Relaxed structures from a DFT study of TiSi (Pnma)

They can include metastable forms and reference structures, such as a clean host or a free molecule. Learned potentials proposed many of the starting structures, and made any amorphous part.

A crystal (TiSi), relaxed in rev-vdW-DF2:
{"group": "Pnma", "cell": {"a": 6.52, "b": 3.632, "c": 4.994}, "sites": [["Si", "4c", 0.0449, 0.25, 0.6468], ["Ti", "4c", 0.1759, 0.25, 0.1286]]}
